Relaxed structures from a DFT study of H at the Σ5 (001) twist grain boundary in bcc Mo

They can include metastable forms and reference structures, such as a clean host or a free molecule. Learned potentials proposed many of the starting structures, and made any amorphous part.

A slab (1 H and 164 Mo atoms), relaxed in r2SCAN with the first 32 atoms held:
165
Lattice="9.9636 0 0 0 9.9636 0 0 0 38.3" pbc="T T F"
Mo 6.091 0.108 15.738
Mo 8.925 0.887 15.743
Mo 5.013 2.987 15.703
Mo 1.109 5.09 15.738
Mo 3.943 5.869 15.743
Mo 0.031 7.969 15.703
Mo 1.841 2.189 15.95
Mo 8.189 3.787 15.952
Mo 6.823 7.171 15.95
Mo 3.207 8.769 15.952
Mo 3.747 1.057 17.239
Mo 6.282 4.921 17.241
Mo 8.729 6.039 17.239
Mo 1.3 9.903 17.241
Mo 6.525 2.136 17.725
Mo 3.495 3.86 17.706
Mo 1.543 7.118 17.725
Mo 8.477 8.842 17.706
Mo 9.441 1.721 18.032
Mo 0.591 4.265 18.031
Mo 4.458 6.703 18.032
Mo 5.572 9.247 18.031
Mo 1.653 2.368 19.405
Mo 8.374 3.621 19.4
Mo 6.635 7.35 19.405
Mo 3.392 8.603 19.4
Mo 7.506 0.505 19.589
Mo 4.61 1.551 19.585
Mo 5.417 4.436 19.588
Mo 2.524 5.487 19.589
Mo 9.592 6.533 19.585
Mo 0.435 9.418 19.588
H 0.535 1.491 5.028
Mo 9.231 1.187 6.437
Mo 1.8 1.797 6.439
Mo 5.141 3.203 6.504
Mo 7.892 3.766 6.502
Mo 1.151 5.196 6.506
Mo 3.906 5.741 6.497
Mo 7.122 7.197 6.502
Mo 9.862 7.752 6.506
Mo 3.138 9.183 6.5
Mo 5.883 9.745 6.503
Mo 4.029 0.998 7.937
Mo 6.998 1.984 7.934
Mo 3.014 3.958 7.944
Mo 6.019 4.994 7.943
Mo 8.991 5.959 7.943
Mo 2.035 6.986 7.936
Mo 5.005 7.955 7.938
Mo 8.011 8.987 7.944
Mo 0.028 2.999 7.958
Mo 1.034 9.951 7.963
Mo 6.011 0.001 9.539
Mo 8.999 0.991 9.531
Mo 2.028 1.99 9.543
Mo 5.016 2.987 9.535
Mo 1.028 4.987 9.536
Mo 4.018 5.971 9.538
Mo 0.031 7.964 9.532
Mo 7.997 3.978 9.554
Mo 7.007 6.976 9.551
Mo 3.028 8.969 9.553
Mo 4.015 0.995 11.108
Mo 7.004 1.993 11.097
Mo 0.032 2.986 11.101
Mo 3.023 3.982 11.098
Mo 6.016 4.98 11.108
Mo 8.995 5.974 11.11
Mo 2.026 6.977 11.096
Mo 5.014 7.97 11.097
Mo 8.006 8.961 11.1
Mo 1.034 9.961 11.113
Mo 6.008 0.006 12.674
Mo 9.002 0.987 12.673
Mo 2.016 1.994 12.719
Mo 5.017 2.99 12.665
Mo 8.013 3.977 12.722
Mo 1.028 4.99 12.673
Mo 4.019 5.965 12.674
Mo 6.998 6.98 12.722
Mo 0.031 7.967 12.664
Mo 3.033 8.963 12.72
Mo 7.005 2.012 14.23
Mo 0.034 2.988 14.224
Mo 3.025 3.965 14.23
Mo 2.023 6.994 14.23
Mo 5.016 7.969 14.223
Mo 8.008 8.945 14.232
Mo 1.072 0.009 14.261
Mo 3.977 0.984 14.259
Mo 6.051 4.987 14.261
Mo 8.96 5.967 14.261
Mo 2.523 0.504 21.051
Mo 9.501 1.536 21.055
Mo 6.527 2.494 21.066
Mo 3.499 3.496 21.064
Mo 0.528 4.455 21.054
Mo 7.504 5.486 21.051
Mo 4.519 6.518 21.054
Mo 1.545 7.476 21.066
Mo 8.481 8.478 21.064
Mo 5.51 9.437 21.055
Mo 1.528 2.488 22.621
Mo 8.499 3.503 22.622
Mo 6.51 7.47 22.621
Mo 3.518 8.485 22.622
Mo 7.503 0.505 22.658
Mo 4.517 1.502 22.659
Mo 5.509 4.49 22.658
Mo 2.522 5.487 22.658
Mo 9.499 6.484 22.659
Mo 0.527 9.472 22.658
Mo 2.521 0.503 24.197
Mo 9.496 1.506 24.197
Mo 6.511 2.498 24.196
Mo 3.518 3.491 24.203
Mo 0.531 4.49 24.196
Mo 7.503 5.485 24.197
Mo 4.515 6.488 24.197
Mo 1.53 7.48 24.196
Mo 8.499 8.473 24.203
Mo 5.513 9.472 24.197
Mo 7.502 0.508 25.804
Mo 4.522 1.503 25.803
Mo 1.528 2.497 25.782
Mo 8.497 3.493 25.796
Mo 5.511 4.489 25.803
Mo 2.52 5.49 25.805
Mo 9.504 6.485 25.803
Mo 6.51 7.479 25.782
Mo 3.515 8.474 25.796
Mo 0.53 9.471 25.803
Mo 2.522 0.495 27.345
Mo 9.487 1.502 27.342
Mo 6.509 2.498 27.318
Mo 3.529 3.493 27.345
Mo 0.53 4.501 27.341
Mo 7.503 5.477 27.345
Mo 4.505 6.484 27.342
Mo 1.527 7.48 27.318
Mo 8.511 8.475 27.345
Mo 5.512 9.483 27.342
Mo 1.526 2.497 28.9
Mo 6.508 7.479 28.9
Mo 7.484 0.515 28.982
Mo 4.525 1.523 28.984
Mo 8.492 3.476 28.983
Mo 5.531 4.482 28.982
Mo 2.502 5.496 28.982
Mo 9.507 6.504 28.984
Mo 3.511 8.457 28.983
Mo 0.55 9.464 28.982
Mo 6.509 2.5 30.324
Mo 1.528 7.481 30.324
Mo 2.536 0.636 30.422
Mo 9.626 1.488 30.421
Mo 3.388 3.509 30.424
Mo 0.515 4.363 30.42
Mo 7.517 5.618 30.422
Mo 4.644 6.47 30.421
Mo 8.37 8.491 30.424
Mo 5.497 9.345 30.42
Mo 1.525 2.501 31.806
Mo 6.507 7.482 31.806

A slab (1 H and 163 Mo atoms), relaxed in r2SCAN with the first 32 atoms held:
164
Lattice="9.9636 0 0 0 9.9636 0 0 0 38.3" pbc="T T F"
Mo 6.091 0.108 15.738
Mo 8.925 0.887 15.743
Mo 5.013 2.987 15.703
Mo 1.109 5.09 15.738
Mo 3.943 5.869 15.743
Mo 0.031 7.969 15.703
Mo 1.841 2.189 15.95
Mo 8.189 3.787 15.952
Mo 6.823 7.171 15.95
Mo 3.207 8.769 15.952
Mo 3.747 1.057 17.239
Mo 6.282 4.921 17.241
Mo 8.729 6.039 17.239
Mo 1.3 9.903 17.241
Mo 6.525 2.136 17.725
Mo 3.495 3.86 17.706
Mo 1.543 7.118 17.725
Mo 8.477 8.842 17.706
Mo 9.441 1.721 18.032
Mo 0.591 4.265 18.031
Mo 4.458 6.703 18.032
Mo 5.572 9.247 18.031
Mo 1.653 2.368 19.405
Mo 8.374 3.621 19.4
Mo 6.635 7.35 19.405
Mo 3.392 8.603 19.4
Mo 7.506 0.505 19.589
Mo 4.61 1.551 19.585
Mo 5.417 4.436 19.588
Mo 2.524 5.487 19.589
Mo 9.592 6.533 19.585
Mo 0.435 9.418 19.588
H 4.7 8.268 6.033
Mo 8.845 1.055 6.534
Mo 2.189 1.858 6.52
Mo 4.941 3.112 6.548
Mo 8.195 3.836 6.522
Mo 0.812 5.079 6.522
Mo 0.278 7.952 6.52
Mo 2.799 9.046 6.494
Mo 4.109 5.978 6.568
Mo 6.077 9.858 6.561
Mo 4.05 1.001 7.936
Mo 6.992 1.995 7.93
Mo 0.057 2.971 7.938
Mo 3.017 3.991 7.907
Mo 5.989 4.98 7.94
Mo 2.057 6.955 7.945
Mo 5.049 7.96 7.929
Mo 7.994 8.985 7.937
Mo 1.022 0.022 7.973
Mo 9.02 5.964 7.971
Mo 8.987 0.984 9.538
Mo 5.02 3.005 9.542
Mo 1.025 4.984 9.536
Mo 7.018 6.974 9.512
Mo 0.033 7.974 9.539
Mo 3.042 8.958 9.529
Mo 6.014 0.002 9.553
Mo 2.032 1.993 9.578
Mo 8.008 3.991 9.551
Mo 4.029 5.967 9.557
Mo 1.026 -0.001 11.117
Mo 4.015 0.99 11.11
Mo 7.006 1.996 11.096
Mo 0.039 2.993 11.103
Mo 3.034 3.981 11.092
Mo 6.027 4.989 11.11
Mo 8.998 5.981 11.12
Mo 2.028 6.978 11.099
Mo 5.027 7.963 11.09
Mo 8.005 8.954 11.097
Mo 6.013 0.01 12.678
Mo 9.004 0.986 12.67
Mo 2.018 1.994 12.729
Mo 5.013 2.992 12.664
Mo 8.017 3.981 12.721
Mo 1.027 4.989 12.667
Mo 4.021 5.968 12.679
Mo 6.999 6.979 12.714
Mo 0.038 7.968 12.668
Mo 3.036 8.962 12.711
Mo 7.007 2.013 14.229
Mo 0.034 2.987 14.225
Mo 3.026 3.966 14.228
Mo 2.025 6.995 14.23
Mo 5.016 7.972 14.22
Mo 8.008 8.948 14.225
Mo 1.074 0.008 14.263
Mo 3.979 0.986 14.261
Mo 6.053 4.99 14.257
Mo 8.961 5.968 14.26
Mo 2.522 0.504 21.052
Mo 9.501 1.536 21.055
Mo 6.526 2.494 21.066
Mo 3.5 3.496 21.064
Mo 0.528 4.455 21.054
Mo 7.505 5.486 21.051
Mo 4.519 6.518 21.055
Mo 1.544 7.476 21.066
Mo 8.481 8.478 21.064
Mo 5.51 9.437 21.055
Mo 1.528 2.488 22.621
Mo 8.499 3.503 22.622
Mo 6.51 7.47 22.621
Mo 3.518 8.485 22.622
Mo 7.503 0.505 22.658
Mo 4.518 1.502 22.659
Mo 5.509 4.49 22.658
Mo 2.521 5.487 22.658
Mo 9.499 6.484 22.659
Mo 0.527 9.472 22.658
Mo 2.521 0.503 24.197
Mo 9.496 1.506 24.197
Mo 6.511 2.498 24.196
Mo 3.518 3.491 24.203
Mo 0.531 4.49 24.196
Mo 7.503 5.484 24.197
Mo 4.515 6.488 24.197
Mo 1.529 7.48 24.196
Mo 8.499 8.473 24.203
Mo 5.513 9.471 24.197
Mo 7.502 0.508 25.804
Mo 4.522 1.503 25.803
Mo 1.528 2.497 25.782
Mo 8.497 3.492 25.796
Mo 5.511 4.489 25.803
Mo 2.52 5.49 25.804
Mo 9.504 6.485 25.803
Mo 6.51 7.479 25.782
Mo 3.515 8.474 25.796
Mo 0.529 9.47 25.803
Mo 2.521 0.495 27.345
Mo 9.487 1.502 27.342
Mo 6.509 2.498 27.318
Mo 3.529 3.493 27.345
Mo 0.53 4.501 27.341
Mo 7.503 5.477 27.345
Mo 4.505 6.484 27.342
Mo 1.527 7.479 27.318
Mo 8.511 8.475 27.345
Mo 5.512 9.483 27.342
Mo 1.526 2.497 28.9
Mo 6.508 7.478 28.9
Mo 7.484 0.514 28.982
Mo 4.525 1.522 28.984
Mo 8.492 3.475 28.983
Mo 5.531 4.481 28.982
Mo 2.502 5.496 28.982
Mo 9.507 6.504 28.984
Mo 3.51 8.457 28.983
Mo 0.549 9.463 28.982
Mo 6.51 2.5 30.324
Mo 1.528 7.481 30.324
Mo 2.535 0.635 30.422
Mo 9.626 1.488 30.421
Mo 3.388 3.509 30.424
Mo 0.515 4.362 30.42
Mo 7.517 5.617 30.422
Mo 4.644 6.47 30.421
Mo 8.37 8.491 30.424
Mo 5.497 9.344 30.42
Mo 1.526 2.5 31.806
Mo 6.507 7.482 31.806

A slab (163 Mo atoms), relaxed in r2SCAN with the first 32 atoms held:
163
Lattice="9.9636 0 0 0 9.9636 0 0 0 38.3" pbc="T T F"
Mo 6.091 0.108 15.738
Mo 8.925 0.888 15.743
Mo 5.013 2.987 15.703
Mo 1.109 5.09 15.738
Mo 3.943 5.869 15.743
Mo 0.031 7.969 15.703
Mo 1.841 2.189 15.95
Mo 8.189 3.787 15.952
Mo 6.823 7.171 15.95
Mo 3.207 8.768 15.952
Mo 3.747 1.057 17.238
Mo 6.282 4.921 17.241
Mo 8.729 6.039 17.238
Mo 1.3 9.903 17.241
Mo 6.525 2.136 17.725
Mo 3.495 3.86 17.706
Mo 1.543 7.118 17.725
Mo 8.477 8.842 17.706
Mo 9.44 1.721 18.032
Mo 0.591 4.265 18.031
Mo 4.458 6.703 18.032
Mo 5.572 9.247 18.031
Mo 1.653 2.368 19.405
Mo 8.373 3.621 19.4
Mo 6.635 7.35 19.405
Mo 3.392 8.603 19.4
Mo 7.506 0.505 19.59
Mo 4.61 1.551 19.585
Mo 5.417 4.436 19.588
Mo 2.524 5.487 19.59
Mo 9.592 6.532 19.585
Mo 0.435 9.418 19.588
Mo 5.82 0.147 6.521
Mo 9.082 0.892 6.547
Mo 1.87 2.114 6.525
Mo 5.135 2.916 6.541
Mo 1.27 4.88 6.506
Mo 3.796 6.035 6.526
Mo 3.25 8.872 6.522
Mo 7.965 4.073 6.579
Mo 9.931 7.961 6.577
Mo 7.027 2.005 7.925
Mo 0.008 2.995 7.934
Mo 6.029 4.964 7.932
Mo 8.986 5.983 7.932
Mo 1.996 6.995 7.944
Mo 8.033 8.97 7.931
Mo 1.029 9.959 7.914
Mo 4.001 1.01 7.953
Mo 3.039 3.968 7.967
Mo 5.004 7.982 7.967
Mo 8.999 0.978 9.544
Mo 5.036 3 9.541
Mo 1.015 4.993 9.523
Mo 4.026 5.973 9.544
Mo 7.004 6.978 9.509
Mo 6.011 9.962 9.538
Mo 2.021 1.993 9.575
Mo 8.005 3.988 9.569
Mo 0.025 7.978 9.557
Mo 3.029 8.964 9.55
Mo 4.012 0.993 11.114
Mo 7.008 1.996 11.097
Mo 0.035 2.996 11.1
Mo 3.038 3.983 11.106
Mo 6.022 4.993 11.107
Mo 8.986 5.986 11.105
Mo 2.023 6.976 11.1
Mo 5.016 7.97 11.108
Mo 7.999 8.957 11.097
Mo 1.028 9.962 11.106
Mo 6.008 0.012 12.673
Mo 9.006 0.985 12.672
Mo 2.015 1.995 12.728
Mo 5.013 2.991 12.663
Mo 8.013 3.979 12.726
Mo 1.028 4.988 12.665
Mo 4.018 5.973 12.678
Mo 7.001 6.979 12.711
Mo 0.035 7.974 12.672
Mo 3.036 8.964 12.716
Mo 7.008 2.013 14.229
Mo 0.034 2.99 14.224
Mo 3.025 3.965 14.23
Mo 2.025 6.995 14.23
Mo 5.016 7.971 14.222
Mo 8.007 8.948 14.227
Mo 1.071 0.009 14.26
Mo 3.981 0.986 14.261
Mo 6.054 4.989 14.255
Mo 8.961 5.97 14.257
Mo 2.523 0.504 21.051
Mo 9.501 1.536 21.054
Mo 6.526 2.494 21.066
Mo 3.5 3.496 21.064
Mo 0.528 4.455 21.055
Mo 7.505 5.486 21.052
Mo 4.519 6.518 21.055
Mo 1.545 7.475 21.066
Mo 8.481 8.477 21.064
Mo 5.51 9.436 21.055
Mo 1.528 2.488 22.621
Mo 8.499 3.503 22.622
Mo 6.51 7.47 22.622
Mo 3.518 8.485 22.622
Mo 7.503 0.505 22.658
Mo 4.518 1.502 22.659
Mo 5.509 4.49 22.658
Mo 2.522 5.487 22.658
Mo 9.499 6.484 22.659
Mo 0.527 9.472 22.658
Mo 2.521 0.503 24.197
Mo 9.497 1.506 24.197
Mo 6.511 2.498 24.196
Mo 3.518 3.491 24.203
Mo 0.531 4.489 24.197
Mo 7.503 5.484 24.197
Mo 4.515 6.488 24.197
Mo 1.53 7.479 24.196
Mo 8.5 8.473 24.203
Mo 5.513 9.471 24.197
Mo 7.502 0.508 25.805
Mo 4.522 1.503 25.803
Mo 1.528 2.497 25.782
Mo 8.497 3.492 25.796
Mo 5.512 4.489 25.803
Mo 2.52 5.49 25.804
Mo 9.504 6.484 25.803
Mo 6.51 7.479 25.782
Mo 3.515 8.474 25.796
Mo 0.53 9.47 25.803
Mo 2.522 0.495 27.345
Mo 9.487 1.502 27.342
Mo 6.509 2.498 27.318
Mo 3.529 3.493 27.345
Mo 0.53 4.501 27.342
Mo 7.503 5.477 27.345
Mo 4.505 6.484 27.342
Mo 1.527 7.479 27.318
Mo 8.511 8.475 27.345
Mo 5.512 9.483 27.342
Mo 1.526 2.496 28.9
Mo 6.508 7.478 28.9
Mo 7.484 0.514 28.982
Mo 4.525 1.522 28.984
Mo 8.493 3.475 28.983
Mo 5.532 4.481 28.982
Mo 2.502 5.496 28.982
Mo 9.507 6.504 28.984
Mo 3.511 8.457 28.983
Mo 0.55 9.463 28.982
Mo 6.51 2.499 30.324
Mo 1.528 7.481 30.324
Mo 2.536 0.635 30.422
Mo 9.626 1.488 30.421
Mo 3.388 3.509 30.424
Mo 0.515 4.362 30.42
Mo 7.518 5.617 30.422
Mo 4.644 6.47 30.421
Mo 8.37 8.491 30.424
Mo 5.497 9.344 30.42
Mo 1.526 2.5 31.806
Mo 6.508 7.482 31.806

A slab (1 H and 164 Mo atoms), relaxed in r2SCAN with the first 32 atoms held:
165
Lattice="9.9636 0 0 0 9.9636 0 0 0 38.3" pbc="T T F"
Mo 6.091 0.108 15.738
Mo 8.925 0.887 15.743
Mo 5.013 2.987 15.703
Mo 1.109 5.09 15.738
Mo 3.943 5.869 15.743
Mo 0.031 7.969 15.703
Mo 1.841 2.189 15.95
Mo 8.189 3.787 15.952
Mo 6.823 7.171 15.95
Mo 3.207 8.769 15.952
Mo 3.747 1.057 17.239
Mo 6.282 4.921 17.241
Mo 8.729 6.039 17.239
Mo 1.3 9.903 17.241
Mo 6.525 2.136 17.725
Mo 3.495 3.86 17.706
Mo 1.543 7.118 17.725
Mo 8.477 8.842 17.706
Mo 9.441 1.721 18.032
Mo 0.591 4.265 18.031
Mo 4.458 6.703 18.032
Mo 5.572 9.247 18.031
Mo 1.653 2.368 19.405
Mo 8.374 3.621 19.4
Mo 6.635 7.35 19.405
Mo 3.392 8.603 19.4
Mo 7.506 0.505 19.589
Mo 4.61 1.551 19.585
Mo 5.417 4.436 19.588
Mo 2.524 5.487 19.589
Mo 9.592 6.533 19.585
Mo 0.435 9.418 19.588
H 1.54 8.453 5.032
Mo 0.266 8.162 6.436
Mo 2.803 8.774 6.441
Mo 6.129 0.216 6.504
Mo 8.895 0.767 6.497
Mo 2.15 2.203 6.509
Mo 4.892 2.758 6.497
Mo 8.126 4.21 6.501
Mo 0.898 4.765 6.505
Mo 4.143 6.194 6.497
Mo 6.887 6.763 6.507
Mo 4.013 0.969 7.949
Mo 7.019 2.005 7.935
Mo 0.025 2.973 7.937
Mo 3.033 3.997 7.938
Mo 6.004 4.97 7.942
Mo 9.011 5.998 7.948
Mo 5.028 7.976 7.932
Mo 7.995 8.958 7.933
Mo 1.025 0.012 7.963
Mo 2.035 6.959 7.96
Mo 6.011 0.001 9.538
Mo 8.995 0.988 9.54
Mo 2.026 1.997 9.547
Mo 5.015 2.985 9.534
Mo 1.031 4.979 9.536
Mo 4.029 5.977 9.542
Mo 0.034 7.969 9.527
Mo 3.027 8.964 9.543
Mo 8.006 3.986 9.55
Mo 7.01 6.973 9.55
Mo 4.016 0.996 11.112
Mo 7.008 1.994 11.094
Mo 0.033 2.986 11.097
Mo 3.028 3.982 11.098
Mo 6.017 4.98 11.108
Mo 8.998 5.977 11.111
Mo 2.026 6.977 11.102
Mo 5.018 7.969 11.096
Mo 8.006 8.963 11.095
Mo 1.034 9.962 11.113
Mo 6.012 0.009 12.673
Mo 9.002 0.985 12.674
Mo 2.017 1.998 12.721
Mo 5.014 2.985 12.664
Mo 8.016 3.982 12.72
Mo 1.028 4.989 12.674
Mo 4.022 5.969 12.675
Mo 6.998 6.975 12.72
Mo 0.035 7.972 12.663
Mo 3.034 8.96 12.72
Mo 7.005 2.012 14.229
Mo 0.034 2.986 14.223
Mo 3.026 3.965 14.231
Mo 2.024 6.995 14.232
Mo 5.016 7.971 14.223
Mo 8.008 8.947 14.229
Mo 1.071 0.006 14.262
Mo 3.978 0.988 14.262
Mo 6.055 4.992 14.26
Mo 8.96 5.965 14.26
Mo 2.522 0.504 21.051
Mo 9.501 1.537 21.054
Mo 6.527 2.494 21.066
Mo 3.5 3.496 21.064
Mo 0.528 4.455 21.055
Mo 7.504 5.486 21.051
Mo 4.519 6.518 21.055
Mo 1.544 7.476 21.066
Mo 8.481 8.478 21.064
Mo 5.51 9.437 21.054
Mo 1.528 2.488 22.621
Mo 8.499 3.503 22.622
Mo 6.51 7.47 22.621
Mo 3.518 8.485 22.622
Mo 7.503 0.505 22.658
Mo 4.517 1.502 22.659
Mo 5.509 4.49 22.658
Mo 2.521 5.487 22.658
Mo 9.499 6.484 22.659
Mo 0.527 9.472 22.658
Mo 2.521 0.503 24.197
Mo 9.497 1.506 24.197
Mo 6.511 2.498 24.196
Mo 3.518 3.491 24.203
Mo 0.531 4.49 24.197
Mo 7.503 5.485 24.197
Mo 4.515 6.488 24.197
Mo 1.529 7.48 24.196
Mo 8.499 8.473 24.203
Mo 5.513 9.472 24.196
Mo 7.502 0.508 25.805
Mo 4.522 1.503 25.803
Mo 1.528 2.497 25.782
Mo 8.497 3.492 25.796
Mo 5.511 4.489 25.803
Mo 2.52 5.49 25.804
Mo 9.504 6.485 25.803
Mo 6.51 7.479 25.782
Mo 3.515 8.474 25.796
Mo 0.53 9.471 25.803
Mo 2.522 0.495 27.345
Mo 9.487 1.502 27.342
Mo 6.509 2.498 27.318
Mo 3.529 3.493 27.345
Mo 0.53 4.501 27.342
Mo 7.503 5.477 27.345
Mo 4.505 6.484 27.342
Mo 1.527 7.48 27.318
Mo 8.511 8.475 27.345
Mo 5.512 9.483 27.341
Mo 1.526 2.497 28.9
Mo 6.508 7.479 28.9
Mo 7.484 0.515 28.983
Mo 4.525 1.522 28.984
Mo 8.492 3.476 28.983
Mo 5.531 4.482 28.982
Mo 2.502 5.497 28.983
Mo 9.507 6.504 28.984
Mo 3.51 8.457 28.983
Mo 0.549 9.464 28.982
Mo 6.509 2.5 30.324
Mo 1.527 7.482 30.324
Mo 2.535 0.635 30.423
Mo 9.627 1.489 30.421
Mo 3.389 3.51 30.424
Mo 0.515 4.362 30.42
Mo 7.517 5.617 30.422
Mo 4.645 6.471 30.421
Mo 8.371 8.492 30.424
Mo 5.497 9.344 30.42
Mo 1.527 2.501 31.806
Mo 6.509 7.483 31.806

A slab (1 H and 164 Mo atoms), relaxed in r2SCAN with the first 32 atoms held:
165
Lattice="9.9636 0 0 0 9.9636 0 0 0 38.3" pbc="T T F"
Mo 6.091 0.108 15.738
Mo 8.925 0.887 15.743
Mo 5.013 2.987 15.703
Mo 1.109 5.09 15.738
Mo 3.943 5.869 15.743
Mo 0.031 7.969 15.703
Mo 1.841 2.189 15.95
Mo 8.189 3.787 15.952
Mo 6.823 7.171 15.95
Mo 3.207 8.769 15.952
Mo 3.747 1.057 17.239
Mo 6.282 4.921 17.241
Mo 8.729 6.039 17.239
Mo 1.3 9.903 17.241
Mo 6.525 2.136 17.725
Mo 3.495 3.86 17.706
Mo 1.543 7.118 17.725
Mo 8.477 8.842 17.706
Mo 9.441 1.721 18.032
Mo 0.591 4.265 18.031
Mo 4.458 6.703 18.032
Mo 5.572 9.247 18.031
Mo 1.653 2.368 19.405
Mo 8.374 3.621 19.4
Mo 6.635 7.35 19.405
Mo 3.392 8.603 19.4
Mo 7.506 0.505 19.589
Mo 4.61 1.551 19.585
Mo 5.417 4.436 19.588
Mo 2.524 5.487 19.589
Mo 9.592 6.533 19.585
Mo 0.435 9.418 19.588
H 2.529 0.498 5.033
Mo 2 1.694 6.437
Mo 3.052 9.264 6.438
Mo 9.115 1.237 6.494
Mo 5.12 3.213 6.507
Mo 7.895 3.772 6.503
Mo 1.121 5.211 6.511
Mo 3.929 5.748 6.511
Mo 7.115 7.186 6.504
Mo 9.892 7.747 6.507
Mo 5.897 9.721 6.493
Mo 7.001 1.975 7.934
Mo 0.033 3.008 7.934
Mo 3.009 3.966 7.941
Mo 6.015 4.994 7.949
Mo 8.997 5.965 7.948
Mo 2.04 6.993 7.941
Mo 5.016 7.951 7.936
Mo 8.012 8.984 7.934
Mo 1.016 0 7.961
Mo 4.033 0.996 7.961
Mo 8.999 1 9.537
Mo 2.025 1.994 9.541
Mo 5.019 2.99 9.533
Mo 1.03 4.985 9.543
Mo 4.019 5.974 9.544
Mo 0.03 7.969 9.533
Mo 3.024 8.965 9.541
Mo 6.013 9.959 9.537
Mo 8.001 3.982 9.551
Mo 7.011 6.977 9.552
Mo 1.034 0 11.112
Mo 4.015 0.995 11.112
Mo 7.005 1.993 11.096
Mo 0.033 2.99 11.097
Mo 3.024 3.982 11.097
Mo 6.015 4.982 11.112
Mo 8.998 5.977 11.112
Mo 2.025 6.977 11.098
Mo 5.016 7.969 11.097
Mo 8.007 8.966 11.096
Mo 6.009 0.007 12.674
Mo 9.003 0.988 12.675
Mo 2.016 1.995 12.718
Mo 5.017 2.991 12.664
Mo 8.015 3.978 12.721
Mo 1.029 4.993 12.675
Mo 4.02 5.966 12.676
Mo 6.998 6.98 12.721
Mo 0.032 7.968 12.664
Mo 3.033 8.964 12.718
Mo 7.005 2.013 14.23
Mo 0.034 2.989 14.223
Mo 3.025 3.965 14.23
Mo 2.024 6.994 14.23
Mo 5.015 7.971 14.223
Mo 8.009 8.946 14.23
Mo 1.073 0.011 14.261
Mo 3.976 0.984 14.26
Mo 6.052 4.99 14.263
Mo 8.96 5.968 14.262
Mo 2.522 0.504 21.051
Mo 9.501 1.536 21.055
Mo 6.526 2.494 21.066
Mo 3.499 3.496 21.064
Mo 0.528 4.455 21.054
Mo 7.504 5.486 21.051
Mo 4.519 6.518 21.054
Mo 1.544 7.475 21.066
Mo 8.481 8.477 21.064
Mo 5.51 9.437 21.055
Mo 1.528 2.488 22.621
Mo 8.499 3.502 22.622
Mo 6.509 7.469 22.621
Mo 3.517 8.484 22.622
Mo 7.503 0.504 22.658
Mo 4.517 1.502 22.659
Mo 5.509 4.49 22.658
Mo 2.521 5.486 22.658
Mo 9.499 6.483 22.659
Mo 0.527 9.472 22.658
Mo 2.521 0.502 24.197
Mo 9.496 1.506 24.197
Mo 6.511 2.497 24.196
Mo 3.517 3.491 24.203
Mo 0.531 4.489 24.196
Mo 7.502 5.484 24.197
Mo 4.514 6.488 24.197
Mo 1.529 7.479 24.196
Mo 8.499 8.472 24.203
Mo 5.512 9.471 24.197
Mo 7.501 0.507 25.804
Mo 4.521 1.502 25.803
Mo 1.527 2.496 25.782
Mo 8.497 3.492 25.796
Mo 5.511 4.488 25.803
Mo 2.519 5.489 25.805
Mo 9.503 6.484 25.803
Mo 6.509 7.478 25.782
Mo 3.515 8.473 25.796
Mo 0.529 9.47 25.803
Mo 2.521 0.494 27.345
Mo 9.486 1.502 27.342
Mo 6.508 2.497 27.318
Mo 3.528 3.492 27.345
Mo 0.529 4.5 27.342
Mo 7.503 5.476 27.345
Mo 4.504 6.483 27.342
Mo 1.526 7.479 27.318
Mo 8.51 8.474 27.345
Mo 5.511 9.482 27.342
Mo 1.525 2.496 28.899
Mo 6.507 7.478 28.9
Mo 7.483 0.513 28.982
Mo 4.524 1.521 28.984
Mo 8.492 3.475 28.983
Mo 5.531 4.481 28.983
Mo 2.502 5.495 28.982
Mo 9.506 6.503 28.984
Mo 3.51 8.457 28.983
Mo 0.549 9.463 28.982
Mo 6.509 2.498 30.324
Mo 1.527 7.481 30.324
Mo 2.534 0.635 30.423
Mo 9.625 1.487 30.422
Mo 3.387 3.508 30.424
Mo 0.514 4.361 30.42
Mo 7.516 5.617 30.422
Mo 4.644 6.469 30.421
Mo 8.369 8.49 30.424
Mo 5.497 9.343 30.42
Mo 1.524 2.499 31.807
Mo 6.506 7.48 31.806
